Relaxed surfaces of Sc2B2Cl (P63/mmc)

Miller indices refer to the conventional cell with roughly a = 3.2 Å, c = 14.9 Å. A slab's termination, or an adsorbate's site, needn't be the most stable one. Unless it was free, the lattice is the bulk crystal's, which may come from another functional.

A (0001) slab (4 B, 2 Cl and 4 Sc atoms), relaxed in r2SCAN with the first 4 atoms held:
10
Lattice="3.2346 0 0 -1.6173 2.8012 0 0 0 27.3683" pbc="T T F"
B 0 1.867 11.02
B 1.617 0.934 11.104
Sc 0 0 12.694
Cl 0 1.867 14.674
Cl 1.617 0.934 7.65
Sc 0 0 9.366
Sc 0 0 16.648
B 1.617 0.934 18.25
B 0 1.867 18.288
Sc 0 0 19.974

A (11-23) slab (28 B, 14 Cl and 28 Sc atoms), relaxed in r2SCAN with the first 27 atoms held:
70
Lattice="5.6024 0 0 2.8012 15.2414 0 0 0 25.9044" pbc="T T F"
B 7.47 12.628 11.022
B 3.735 12.707 11.049
Sc 5.602 3.242 11.283
Cl 6.536 8.728 11.419
Sc 5.602 14.214 11.555
B 3.735 4.75 11.789
B 1.867 4.829 11.816
Sc 2.801 10.605 12.049
Cl 4.669 0.85 12.186
Sc 5.602 6.336 12.322
B 4.669 12.113 12.556
B 6.536 12.192 12.582
Sc 2.801 2.727 12.816
Cl 3.735 8.213 12.952
Sc 2.801 13.699 13.088
B 0.934 4.235 13.322
B 4.669 4.314 13.349
Sc 5.602 10.091 13.583
Cl 1.867 0.335 13.719
Sc 2.801 5.821 13.855
B 7.47 11.598 14.089
B 3.735 11.677 14.115
Sc 5.602 2.212 14.349
Cl 6.536 7.699 14.485
Sc 5.602 13.185 14.622
B 3.735 3.72 14.855
B 1.867 3.799 14.882
Cl 1.886 2.539 7.393
Sc 5.633 12.475 7.421
Cl 6.467 10.04 7.974
B 3.666 13.712 8.093
B 7.511 13.682 8.091
Sc 5.68 4.44 8.185
Sc 5.541 15.231 8.318
B 3.711 5.744 8.838
B 1.941 5.846 8.871
Cl 4.698 2.002 9.027
Sc 2.76 11.66 8.995
Sc 5.623 7.244 9.058
B 4.648 13.16 9.519
B 6.53 13.263 9.547
Sc 2.806 3.745 9.679
Cl 3.742 9.313 9.758
Sc 2.789 14.774 10.027
B 6.558 5.253 10.282
B 4.676 5.353 10.306
Sc 5.589 11.127 10.484
Cl 1.888 1.364 10.604
Sc 2.825 6.872 10.783
Sc 2.807 9.55 15.106
Sc 5.592 5.325 15.411
Cl 7.462 15.039 15.429
B 4.666 11.067 15.588
B 6.544 11.153 15.616
Sc 2.799 1.69 15.895
Cl 3.741 7.131 16.128
Sc 2.82 12.647 16.137
B 0.942 3.214 16.348
B 4.658 3.303 16.383
Sc 5.626 9.139 16.791
Sc 2.772 4.811 16.898
B 3.684 10.648 17.043
B 7.527 10.601 17.048
Cl 4.588 14.344 17.235
Sc 5.62 1.345 17.562
Sc 5.563 11.856 17.713
B 1.926 2.814 17.822
B 3.683 2.759 17.821
Cl 6.483 6.47 17.914
Sc 5.648 4.042 18.457

A (10-12) slab (16 B, 8 Cl and 16 Sc atoms), relaxed in r2SCAN:
40
Lattice="3.2346 0 0 0 15.4967 0 0 0 24.4764" pbc="T T F"
Cl 0 9.387 7.229
Sc 0 14.589 7.385
Sc 1.617 7.229 7.65
B 1.617 13.172 8.111
B 0 5.716 8.24
Cl 1.617 1.226 8.562
B 1.617 5.238 8.938
Sc 1.617 10.928 8.949
B 0 12.798 8.857
Sc 0 3.42 9.033
Cl 1.617 8.466 10.092
Sc 1.617 13.96 10.248
Sc 0 6.332 10.461
B 0 12.055 10.488
B 1.617 4.498 10.588
B 0 4.055 11.391
B 1.617 11.8 11.378
Sc 1.617 2.211 11.507
Cl 0 0.037 11.599
Sc 0 9.919 11.653
Sc 0 12.972 12.824
Cl 0 7.358 12.878
Sc 1.617 5.185 12.969
B 0 3.34 13.085
B 1.617 11.092 13.098
B 1.617 2.897 13.889
Sc 0 1.063 14.016
B 0 10.836 13.988
Sc 1.617 8.932 14.228
Cl 1.617 14.425 14.384
Sc 0 3.975 15.443
B 1.617 2.157 15.539
Sc 1.617 11.964 15.527
B 0 10.094 15.62
Cl 1.617 6.169 15.914
B 0 1.679 16.236
B 1.617 9.72 16.366
Sc 1.617 0.166 16.827
Sc 0 8.303 17.092
Cl 0 13.505 17.247

A (0001) slab (8 B, 4 Cl and 8 Sc atoms), relaxed in r2SCAN:
20
Lattice="3.2346 0 0 0 5.6024 0 0 0 29.3486" pbc="T T F"
Cl 1.617 1.011 7.569
Sc 0 0.011 9.379
Sc 1.617 2.77 9.414
B 0 1.854 11.038
B 1.617 4.665 11.029
B 1.617 0.921 11.116
B 0 3.729 11.093
Sc 1.617 2.808 12.688
Sc 0 5.581 12.697
Cl 0 1.86 14.676
Cl 1.617 4.661 14.673
Sc 0 0.007 16.661
Sc 1.617 2.78 16.652
B 0 3.722 18.232
B 1.617 0.928 18.255
B 0 1.864 18.32
B 1.617 4.655 18.31
Sc 0 5.571 19.934
Sc 1.617 2.812 19.969
Cl 0 3.812 21.779

A (11-22) slab (28 B, 14 Cl and 28 Sc atoms), relaxed in r2SCAN:
70
Lattice="5.6024 0 0 0 14.8062 0 0 0 25.9475" pbc="T T F"
Cl 0.921 10.304 7.263
Sc 5.571 5.142 7.829
Sc 2.743 12.253 7.85
B 4.711 13.622 8.341
Sc 2.82 0.295 8.414
B 1.94 6.435 8.388
B 3.696 6.4 8.398
B 0.877 13.737 8.361
Cl 4.59 2.701 8.508
Sc 0.068 7.951 8.475
Cl 3.711 9.955 8.959
Sc 0.008 11.743 9.409
Sc 2.835 4.489 9.476
B 1.854 13.3 9.835
B 0.956 6.03 9.863
B 4.681 6.128 9.884
B 3.741 13.401 9.855
Sc 5.591 0.158 10.137
Sc 2.819 7.659 10.228
Cl 1.859 2.126 10.346
Cl 0.917 9.517 10.619
Sc 0.01 4.087 10.989
Sc 2.807 11.421 11.052
B 3.747 5.637 11.417
B 1.872 5.715 11.434
B 4.67 12.969 11.395
B 0.931 13.07 11.416
Sc 2.798 14.619 11.727
Sc 0.012 7.259 11.825
Cl 4.664 1.786 12.053
Cl 3.734 9.177 12.267
Sc 2.794 3.689 12.559
Sc 0.007 11.085 12.637
B 0.932 5.242 12.962
B 4.67 5.325 12.985
B 1.867 12.642 12.963
B 3.735 12.73 12.985
Sc 5.595 14.288 13.31
Sc 2.809 6.878 13.388
Cl 1.868 1.39 13.68
Cl 0.939 8.78 13.895
Sc 5.591 3.307 14.123
Sc 2.805 10.753 14.22
B 1.855 4.93 14.53
B 3.73 4.851 14.514
B 4.671 12.303 14.532
B 0.933 12.404 14.553
Sc 2.796 13.952 14.896
Sc 5.592 6.48 14.958
Cl 4.686 1.05 15.328
Cl 3.743 8.44 15.601
Sc 2.783 2.907 15.719
Sc 0.011 10.408 15.811
B 0.922 4.439 16.063
B 4.647 4.537 16.084
B 1.861 11.972 16.092
B 3.749 12.072 16.112
Sc 2.768 6.078 16.471
Sc 5.595 13.629 16.538
Cl 1.891 0.612 16.988
Cl 1.012 7.866 17.44
Sc 5.534 2.615 17.473
B 1.906 4.167 17.55
Sc 2.783 10.272 17.533
B 3.662 4.131 17.56
B 4.726 11.635 17.587
B 0.892 11.751 17.606
Sc 0.032 5.424 18.119
Sc 2.859 13.12 18.098
Cl 4.682 0.262 18.684

A (11-22) slab (28 B, 14 Cl and 28 Sc atoms), relaxed in r2SCAN with the first 26 atoms held:
70
Lattice="5.6024 0 0 0 14.8062 0 0 0 25.5149" pbc="T T F"
B 0.934 5.949 10.954
B 4.669 6.031 10.972
B 1.867 13.352 10.954
B 3.735 13.434 10.972
Sc 0 0.179 11.319
Sc 2.801 7.582 11.319
Cl 1.867 2.112 11.752
Cl 0.934 9.515 11.752
Sc 0 4.044 12.185
Sc 2.801 11.447 12.185
B 3.735 5.596 12.532
B 4.669 12.999 12.532
B 1.867 5.677 12.55
B 0.934 13.08 12.55
Sc 0 7.229 12.898
Sc 2.801 14.632 12.898
Cl 4.669 1.758 13.33
Cl 3.735 9.161 13.33
Sc 2.801 3.691 13.763
Sc 0 11.094 13.763
B 0.934 5.242 14.11
B 4.669 5.324 14.128
B 1.867 12.646 14.11
B 3.735 12.727 14.128
Sc 2.801 6.876 14.476
Sc 0 14.279 14.476
Sc 2.753 5.359 7.405
Sc 0.048 12.762 7.405
B 0.871 6.635 7.933
B 4.716 6.695 7.918
B 1.93 14.038 7.933
B 3.688 14.098 7.918
Sc 0.018 0.72 8.043
Sc 2.783 8.124 8.043
Cl 1.789 2.951 8.145
Cl 1.012 10.354 8.145
Sc 0.012 4.756 9.049
Sc 2.789 12.159 9.049
B 3.738 6.3 9.408
B 1.855 6.383 9.434
B 4.665 13.703 9.408
B 0.947 13.787 9.434
Sc 2.802 0.544 9.733
Sc 5.602 7.947 9.733
Cl 4.665 2.464 10.007
Cl 3.739 9.867 10.007
Sc 2.805 4.387 10.589
Sc 5.598 11.79 10.589
Cl 1.885 1.416 14.964
Cl 0.917 8.819 14.964
Sc 5.575 3.302 15.355
Sc 2.829 10.705 15.355
B 3.721 4.861 15.672
B 1.842 4.971 15.681
B 4.683 12.264 15.672
B 0.96 12.374 15.681
Sc 5.592 6.53 16.132
Sc 2.812 13.933 16.132
Cl 4.7 0.928 16.595
Cl 3.704 8.331 16.595
Sc 2.733 3.065 17.134
B 0.853 4.527 17.144
Sc 0.068 10.468 17.134
B 1.948 11.93 17.144
B 4.683 4.618 17.165
B 3.72 12.021 17.165
Sc 2.712 5.982 17.696
Sc 0.089 13.385 17.696
Cl 1.888 0.559 18.272
Cl 0.913 7.963 18.272

A (11-21) slab (28 B, 14 Cl and 28 Sc atoms), relaxed in r2SCAN with the first 28 atoms held:
70
Lattice="5.6024 0 0 2.8012 14.5388 0 0 0 25.9304" pbc="T T F"
B 3.735 6.778 10.841
B 1.867 6.861 10.851
Sc 5.602 8.441 11.028
Cl 3.735 10.409 11.248
Sc 5.602 12.377 11.468
B 7.47 13.958 11.645
B 3.735 14.041 11.654
Sc 2.801 1.082 11.831
Cl 4.669 3.05 12.051
Sc 2.801 5.018 12.272
B 6.536 6.598 12.449
B 4.669 6.681 12.458
Sc 2.801 8.262 12.635
Cl 6.536 10.229 12.855
Sc 2.801 12.197 13.075
B 4.669 13.778 13.252
B 6.536 13.861 13.262
Sc 5.602 0.902 13.438
Cl 1.867 2.87 13.659
Sc 5.602 4.838 13.879
B 3.735 6.418 14.056
B 1.867 6.501 14.065
Sc 5.602 8.082 14.242
Cl 3.735 10.05 14.462
Sc 5.602 12.017 14.683
B 7.47 13.598 14.859
B 3.735 13.681 14.869
Sc 2.801 0.722 15.046
Sc 5.553 5.813 7.372
B 1.911 7.194 7.745
Sc 5.56 8.643 7.724
Cl 3.899 10.818 7.665
B 3.67 7.128 7.764
Sc 5.559 12.933 8.19
Cl 4.583 3.498 8.366
Sc 2.824 1.246 8.496
B 7.519 14.285 8.55
B 3.68 14.411 8.563
Sc 2.81 5.388 9.079
B 4.653 7.047 9.286
B 6.539 6.962 9.267
Sc 2.806 8.649 9.395
Cl 6.56 10.612 9.465
Sc 2.82 12.539 9.827
B 4.658 14.128 10.07
B 6.546 14.219 10.081
Sc 5.588 1.269 10.215
Cl 1.858 3.208 10.274
Sc 5.606 5.189 10.651
Cl 4.682 2.709 15.309
Sc 2.775 4.623 15.494
B 6.528 6.211 15.649
B 4.649 6.312 15.644
Sc 2.805 7.893 15.895
Cl 6.57 9.845 16.251
Sc 2.826 11.817 16.329
B 4.665 13.417 16.431
B 6.554 13.518 16.444
Sc 5.595 0.587 16.715
Cl 1.889 2.422 16.983
B 3.662 6.026 17.146
B 1.894 6.125 17.165
Sc 5.54 4.556 17.273
Sc 5.535 7.469 17.554
Cl 3.92 9.644 18.049
Sc 5.563 11.864 18.032
B 7.53 13.242 17.952
B 3.697 13.368 17.96
Sc 2.867 0.236 18.318
Cl 4.681 2.244 18.697

A (21-33) slab (40 B, 20 Cl and 40 Sc atoms), relaxed in r2SCAN:
100
Lattice="8.5578 0 0 0.6113 14.7936 0 0 0 24.9073" pbc="T T F"
Cl 3.981 10.171 7.164
Sc 8.691 12.737 7.41
Sc 5.47 7.954 7.453
B 6.933 14.156 7.583
Cl 4.341 3.308 7.654
B 7.454 6.853 7.91
Sc 8.053 0.757 8.039
Sc 2.483 5.255 7.955
B 0.579 6.681 8.117
Sc 5.403 12.476 8.294
B 1.858 13.972 8.323
Cl 0.662 10.328 8.487
Cl 1.164 2.966 8.569
Sc 2.445 8.184 8.571
B 3.532 13.952 8.661
Sc 4.802 0.613 8.842
B 4.288 6.699 8.867
Sc 7.97 4.863 9.023
B 6.153 6.506 9.117
B 7.36 13.721 9.219
Cl 6.124 10.056 9.641
Sc 2.44 12.045 9.551
B 0.613 13.742 9.624
Cl 6.748 2.545 9.777
B 1.25 6.393 9.777
Sc 7.964 8.069 9.759
Sc 4.892 4.597 9.959
B 3.075 6.221 10.08
B 4.27 13.528 10.218
Sc 1.817 0.46 10.252
B 6.1 13.574 10.533
Sc 7.956 11.826 10.563
B 6.727 6.128 10.771
Sc 4.924 7.798 10.809
Cl 3.053 9.752 10.758
Cl 3.655 2.341 10.884
Sc 1.84 4.344 11.028
B 8.576 5.979 11.102
Sc 7.338 0.227 11.267
B 1.228 13.299 11.281
Sc 4.891 11.606 11.563
B 3.061 13.311 11.623
B 3.674 5.899 11.794
Sc 1.854 7.539 11.821
Cl 8.568 9.548 11.874
Cl 0.609 2.093 11.97
Sc 7.33 4.094 12.051
B 5.495 5.727 12.097
Sc 4.27 0.012 12.26
B 6.719 13.094 12.252
Sc 1.843 11.372 12.647
B 8.563 13.083 12.656
B 0.618 5.657 12.811
Sc 7.34 7.29 12.856
Cl 5.504 9.29 12.937
Cl 6.103 1.836 13.033
Sc 4.259 3.845 13.086
B 2.439 5.485 13.114
B 3.663 12.867 13.284
Sc 1.833 14.572 13.345
Sc 7.333 11.157 13.64
B 5.496 12.878 13.627
B 6.094 5.405 13.805
Sc 4.272 7.04 13.88
Cl 2.458 9.043 14.023
Cl 3.059 1.632 14.15
Sc 1.189 3.586 14.098
B 7.944 5.256 14.136
Sc 7.326 14.351 14.345
B 0.624 12.604 14.374
Sc 4.295 10.924 14.655
B 2.454 12.649 14.689
B 3.037 5.163 14.827
Sc 1.221 6.786 14.948
Sc 6.707 3.315 15.148
B 4.863 4.991 15.131
Cl 7.923 8.839 15.131
Cl 8.546 1.328 15.266
B 6.111 12.435 15.283
Sc 4.284 14.133 15.356
B 7.922 12.456 15.688
B 8.518 4.878 15.79
Sc 6.701 6.521 15.884
B 1.825 4.684 16.04
Sc 1.311 10.771 16.066
B 3.192 12.225 16.246
Sc 3.668 3.2 16.337
Cl 4.949 8.417 16.338
Cl 5.45 1.056 16.421
B 4.866 12.205 16.584
Sc 1.321 13.701 16.613
B 5.533 4.702 16.79
Sc 6.617 10.626 16.869
B 7.216 4.531 16.998
Sc 3.629 6.129 16.952
Cl 1.772 8.076 17.254
B 8.349 12.021 17.324
Sc 0.643 3.43 17.454
Sc 6.591 13.44 17.497
Cl 2.132 1.212 17.743

A (21-32) slab (40 B, 20 Cl and 40 Sc atoms), relaxed in r2SCAN:
100
Lattice="8.5578 0 0 -2.4451 14.6029 0 0 0 25.0265" pbc="T T F"
Cl 0.983 10.216 6.955
Sc 8.076 0.607 7.306
Sc 2.409 7.979 7.362
Cl 1.056 3.122 7.732
B 4.388 6.903 7.897
B -1.101 14.1 7.876
Sc 2.389 12.54 8.007
Sc -0.594 5.326 8.055
B 6.072 6.745 8.111
B 0.561 14.034 8.117
Cl 6.172 10.36 8.315
Sc 4.898 0.843 8.483
Sc -0.634 8.29 8.468
Cl 6.624 3.037 8.843
B 4.303 13.936 8.793
B 1.223 6.812 8.856
B 3.092 6.639 9.124
Sc -0.627 12.195 9.108
B 6.148 13.92 9.136
Sc 4.909 5.009 9.156
Cl 3.074 10.21 9.427
Sc 1.832 0.883 9.622
Sc 4.921 8.26 9.645
B 6.745 6.581 9.791
B 1.229 13.728 9.763
Cl 3.653 2.78 10.031
Sc 1.822 4.813 10.125
B 0.012 6.436 10.107
Sc 4.911 12.059 10.148
B 3.068 13.761 10.097
Cl 0.008 10.021 10.55
Sc 7.33 0.705 10.633
Sc 1.863 8.056 10.719
B 3.666 6.391 10.803
B -1.834 13.575 10.785
B 5.516 6.267 11.145
B 0.008 13.604 11.149
Cl 0.586 2.644 11.199
Sc 7.334 4.631 11.188
Sc 1.847 11.897 11.219
Sc 4.271 0.544 11.686
Cl 5.508 9.861 11.687
B 0.615 6.232 11.838
Sc -1.207 7.869 11.75
B 3.672 13.425 11.817
Sc 4.271 4.456 12.229
B 2.437 6.088 12.153
B 5.492 13.462 12.165
Cl 6.1 2.449 12.267
Sc -1.22 11.751 12.288
Sc 1.22 0.395 12.738
Sc 4.286 7.691 12.798
Cl 2.458 9.697 12.76
B 6.121 6.058 12.873
B 0.621 13.287 12.861
B -0.615 5.914 13.188
B 2.441 13.324 13.209
Cl 3.05 2.285 13.34
Sc 1.207 4.277 13.276
Sc 4.287 11.603 13.341
Sc 6.71 0.249 13.807
Sc 1.224 7.516 13.838
Cl -0.586 9.503 13.828
B 3.042 5.88 13.881
B 6.105 13.145 13.878
B 4.892 5.756 14.223
B -0.611 13.175 14.242
Sc 6.695 4.091 14.308
Sc 1.228 11.442 14.393
Cl -0.008 2.126 14.477
Sc 3.647 0.088 14.879
B -0.012 5.711 14.92
Sc 6.736 7.334 14.901
B 3.044 12.989 14.929
Cl 4.905 9.367 14.995
B 1.813 5.566 15.235
B 4.884 13.022 15.263
Sc 3.637 3.886 15.381
Sc -1.832 11.263 15.404
Cl 5.484 1.936 15.599
B 5.466 5.507 15.903
Sc 3.649 7.137 15.871
B -0.035 12.829 15.891
Sc -1.818 14.554 15.919
B 7.334 5.335 16.171
Cl 1.934 9.11 16.183
B 1.809 12.813 16.234
Sc 3.66 11.304 16.544
Sc 0.634 3.857 16.559
Cl 2.386 1.786 16.712
B 2.486 5.401 16.915
B 5.551 12.715 16.909
Sc 0.594 6.821 16.971
Sc 3.724 14.209 17.019
B 4.17 5.244 17.13
B -1.344 12.649 17.151
Cl -1.056 9.024 17.294
Sc 6.149 4.167 17.664
Sc 0.482 11.539 17.721
Cl 7.575 1.93 18.072

A (10-13) slab (20 B, 10 Cl and 20 Sc atoms), relaxed in r2SCAN with the first 20 atoms held:
50
Lattice="3.2346 0 0 1.6173 16.7147 0 0 0 26.6112" pbc="T T F"
B 1.617 11.984 11.048
Sc 3.235 13.9 11.082
Sc 1.617 9.671 11.863
B 3.235 11.587 11.897
B 1.617 2.995 12.301
Sc 3.235 4.839 12.293
Cl 1.617 7.02 12.481
Cl 1.617 15.143 12.885
Sc 1.617 0.609 13.073
B 3.235 2.453 13.066
B 3.235 10.576 13.469
Sc 1.617 12.492 13.504
Sc 3.235 8.262 14.284
B 1.617 10.179 14.318
B 3.235 1.586 14.722
Sc 1.617 3.43 14.714
Cl 3.235 5.612 14.903
Cl 3.235 13.734 15.306
B 1.617 1.045 15.487
Sc 1.617 15.915 15.495
Sc 3.235 7.573 7.411
Cl 1.617 9.804 7.365
B 1.617 5.961 7.74
Cl 3.235 1.486 7.815
Sc 1.617 3.534 8.242
B 3.235 5.376 8.352
Sc 1.617 15.083 8.486
B 3.235 13.489 8.846
Sc 3.235 11.127 9.309
B 1.617 12.997 9.533
B 3.235 4.425 9.904
Sc 1.617 6.279 10.004
Cl 3.235 8.48 10.004
Cl 3.235 16.578 10.338
Sc 3.235 2.019 10.613
B 1.617 3.862 10.645
B 1.617 9.219 15.881
Sc 3.235 11.135 15.957
Sc 1.617 6.86 16.655
B 3.235 8.784 16.685
B 1.617 0.148 17.084
Sc 3.235 1.963 17.144
Cl 1.617 4.087 17.739
B 1.617 16.29 17.728
Cl 1.617 12.389 18.086
Sc 3.235 14.7 18.066
B 3.235 7.836 18.189
Sc 1.617 9.687 18.291
B 1.617 7.397 18.892
Sc 3.235 5.9 19.444

A (21-33) slab (40 B, 20 Cl and 40 Sc atoms), relaxed in r2SCAN:
100
Lattice="8.5578 0 0 0.6113 14.7936 0 0 0 25.0683" pbc="T T F"
Cl 1.913 3.525 7.276
Sc 5.606 0.873 7.486
Sc 8.702 5.555 7.504
B 6.943 6.967 7.67
Cl 6.94 10.672 7.943
Sc 3.096 13.092 8.006
B 8.06 14.558 7.98
Cl 7.198 3.337 8.149
Sc 8.569 8.488 8.098
B 1.167 14.442 8.202
Sc 5.463 5.41 8.44
B 1.861 7.003 8.409
Sc 2.398 1.153 8.669
B 3.533 6.851 8.732
B 4.908 14.352 8.9
Sc 5.485 8.359 8.998
Cl 3.669 10.633 8.979
Sc 8.505 12.565 9.076
B 6.748 14.293 9.234
B 7.365 6.809 9.342
Cl 4.304 3.065 9.447
Sc 2.43 4.981 9.568
B 0.623 6.623 9.685
B 1.841 14.063 9.833
Sc 7.947 0.979 9.852
Sc 5.498 12.341 10.062
B 3.671 14.077 10.174
B 4.283 6.597 10.321
Sc 2.452 8.219 10.315
Cl 0.639 10.227 10.253
Cl 1.212 2.788 10.53
Sc 7.943 4.776 10.64
B 6.103 6.398 10.611
B 7.325 13.8 10.842
Sc 4.889 0.747 10.858
Sc 2.462 12.083 11.084
B 0.619 13.782 11.198
Sc 7.95 7.967 11.343
Cl 6.097 9.981 11.274
B 1.236 6.342 11.374
Cl 6.728 2.581 11.61
Sc 4.882 4.559 11.645
B 3.06 6.182 11.681
B 4.28 13.552 11.85
Sc 1.814 0.481 11.905
Sc 7.937 11.827 12.14
B 6.102 13.553 12.2
B 6.719 6.116 12.361
Sc 4.893 7.748 12.361
Cl 3.068 9.764 12.395
Cl 3.656 2.302 12.673
Sc 1.831 4.318 12.707
B 8.563 5.949 12.707
Sc 7.345 0.239 12.929
B 1.233 13.306 12.868
Sc 4.91 11.585 13.163
B 3.055 13.308 13.219
B 3.664 5.883 13.387
Sc 1.842 7.506 13.423
Cl 8.554 9.485 13.458
Sc 7.332 4.098 13.725
B 5.488 5.724 13.694
Cl 0.627 2.085 13.794
B 6.716 13.078 13.87
Sc 4.873 14.777 13.985
Sc 1.835 11.319 14.21
B 8.568 13.06 14.227
Sc 7.339 7.289 14.429
B 0.621 5.668 14.458
Cl 5.512 9.278 14.538
B 2.441 5.468 14.747
Cl 6.085 1.839 14.815
Sc 4.272 3.846 14.753
B 3.664 12.782 14.894
Sc 1.837 14.519 15.006
Sc 7.335 11.087 15.217
B 5.494 12.797 15.235
B 6.101 5.443 15.384
Sc 4.294 7.085 15.5
Cl 2.42 9.001 15.622
B 7.916 5.257 15.727
B 0.587 12.567 15.834
Sc 7.388 14.294 15.992
Cl 3.055 1.433 16.089
Sc 1.239 3.707 16.07
B 2.427 12.508 16.168
B 3.191 5.215 16.336
Sc 4.326 10.913 16.399
Sc 1.261 6.656 16.628
B 4.863 5.063 16.66
Cl 8.084 8.729 16.919
B 6.168 12.417 16.867
Sc 6.713 3.578 16.971
Cl 8.342 1.393 17.125
B 7.833 12.302 17.089
Sc 4.239 13.767 17.062
B 8.339 5.099 17.398
Sc 6.579 6.511 17.564
Sc 1.118 11.193 17.583
Cl 4.811 8.541 17.792
